Relaxed point defects in Ga2AlN3 (Imm2)

Each is one defect in a periodic cell, named by the atoms that it adds and removes. Nearby atoms may have rearranged, and its site needn't be the most stable one. Unless it was free, the lattice is the bulk crystal's, which may come from another functional.

One interstitial Cu atom (Al9CuGa18N27), relaxed in r2SCAN with the lattice free:
55
Lattice="4.7605 -4.762 6.7448 0 -9.524 0 0 19.0481 -13.4896" pbc="T T T"
Ga 1.588 7.985 -11.23
Ga 1.588 11.085 -11.23
Al 1.588 14.297 -11.134
Ga 0.005 6.358 -9.005
Al 0.018 9.535 -9.012
Al 3.158 9.535 -9.012
Ga 0.005 12.712 -9.005
N 1.588 9.535 -7.938
N 1.588 3.222 -7.85
N 1.588 6.324 -7.85
Al 1.588 4.773 -6.753
Ga 1.588 7.957 -6.763
Ga 1.588 11.113 -6.763
Ga 4.676 7.861 -6.749
Ga 4.676 11.208 -6.749
N 3.177 4.773 -5.693
N 0.022 -1.54 -5.591
N 0.022 1.561 -5.591
N 3.154 1.561 -5.591
N 3.154 7.984 -5.591
Al 0.003 0.011 -4.497
Al 3.172 0.011 -4.497
Ga 3.181 3.197 -4.511
Ga 3.181 6.349 -4.511
N 1.588 0.011 -3.438
N 1.588 3.202 -3.385
N 4.759 3.225 -3.353
N 1.588 6.344 -3.385
N 4.759 6.321 -3.353
N 4.744 9.535 -3.418
Al 1.588 4.773 -2.392
Ga 1.588 -1.569 -2.266
Ga 1.588 1.59 -2.266
N 3.208 4.773 -1.247
N 3.176 -1.517 -1.119
N 3.176 1.539 -1.119
Cu 1.588 -4.751 -0.057
Al 0.002 -9.513 -0.005
Ga 3.259 -3.078 -0.004
Al 3.173 0.011 -0.005
Ga 3.259 3.099 -0.004
N 1.588 0.011 1.054
N 4.759 0.011 1.052
N 1.588 -6.335 1.208
N 1.588 -3.168 1.208
Ga 4.755 -1.565 2.234
Ga 4.755 1.587 2.234
N 3.192 -4.751 3.326
N 3.177 -11.061 3.392
N 3.177 -7.965 3.392
Ga 3.17 -6.336 4.484
Ga 3.17 -3.166 4.484
N 4.728 -9.513 5.498
N 4.76 -6.279 5.626
N 4.76 -3.223 5.626

One N vacancy (Al16Ga32N47, net moment 1 μB), relaxed in r2SCAN:
95
Lattice="6.3023 0 -8.9026 6.3023 0 8.9026 -18.907 -9.4525 0" pbc="T T T"
Ga -7.909 -7.885 -6.676
Al -4.724 -4.721 -6.669
Ga 1.573 -1.574 -6.67
Ga 4.726 -1.559 -6.676
N -9.539 -7.914 -5.559
N -3.149 -4.726 -5.618
N 3.153 -1.538 -5.535
Al -9.466 -9.447 -4.458
Ga -6.302 -6.289 -4.458
Ga -3.149 -3.159 -4.453
Al -12.605 -9.399 -4.383
Ga 0 -3.191 -4.444
N -14.19 -9.444 -3.381
N -11.02 -9.444 -3.381
N -7.883 -6.265 -3.323
N -4.722 -6.265 -3.323
N -1.579 -3.187 -3.308
N 1.579 -3.187 -3.308
Ga -11.026 -7.873 -2.211
Ga -7.881 -7.881 -2.232
Al -4.724 -4.725 -2.23
Al -1.58 -4.712 -2.204
Al 1.58 -4.712 -2.204
Ga 1.58 -1.564 -2.235
Ga 4.727 -1.574 -2.221
Ga 7.878 -1.574 -2.221
N -6.302 -4.72 -1.182
N -3.159 -4.719 -1.157
N 0 -4.721 -1.155
N -12.605 -7.912 -1.072
N -9.448 -7.914 -1.077
N -6.302 -7.914 -1.095
N 0 -1.542 -1.103
N 3.155 -1.542 -1.087
N 6.302 -1.537 -1.08
Al -12.605 -9.451 0.014
Ga -9.45 -6.294 0.005
Ga -6.302 -6.287 -0.019
Ga -3.154 -6.294 0.005
Ga 0 -6.292 0.012
Ga -6.302 -3.163 0.003
Ga -3.156 -3.156 0.012
Ga 3.156 -3.156 0.012
Ga 0 -3.149 0.003
Al 0 -0.009 -0.015
Al 3.157 -0.004 0.001
Al 9.448 -0.004 0.001
N 1.579 -0.03 1.028
N 11.026 -0.03 1.028
N -11.024 -6.263 1.149
N -7.869 -6.258 1.131
N -4.736 -6.258 1.131
N -1.581 -6.263 1.149
N -1.573 -3.182 1.149
N 1.573 -3.182 1.149
N 4.725 -0.004 1.065
N 7.88 -0.004 1.065
N -4.734 -3.196 1.154
N 4.734 -3.196 1.154
Ga -10.998 -7.885 2.226
Ga -7.74 -7.9 2.18
Ga -4.865 -7.9 2.18
Al -7.869 -4.742 2.244
Al -4.736 -4.742 2.244
Al -1.578 -4.721 2.234
Ga 1.576 -1.559 2.227
Ga 4.729 -1.574 2.232
N -9.368 -7.914 3.344
N -6.302 -4.791 3.315
N -3.153 -4.726 3.284
N 0 -4.707 3.284
N -12.605 -7.913 3.358
N 6.302 -1.556 3.377
N 0 -1.469 3.381
N 3.149 -1.538 3.368
Al -9.441 -9.447 4.445
Ga -9.436 -6.296 4.446
Ga -3.169 -6.296 4.446
Ga -3.153 -3.159 4.449
Ga 0 -3.133 4.449
Ga -6.302 -6.403 4.519
Al 6.302 -0.003 4.451
N -14.188 -9.445 5.496
N -11.021 -9.445 5.496
N -7.907 -6.247 5.632
N -4.698 -6.247 5.632
N -1.574 -3.182 5.587
N 1.574 -3.182 5.587
Ga -11.026 -7.881 6.67
Ga -7.881 -7.873 6.691
Al -1.578 -4.725 6.673
Ga 4.722 -1.564 6.667
N -3.143 -4.719 7.745
N -9.459 -7.914 7.826
N 3.148 -1.542 7.816
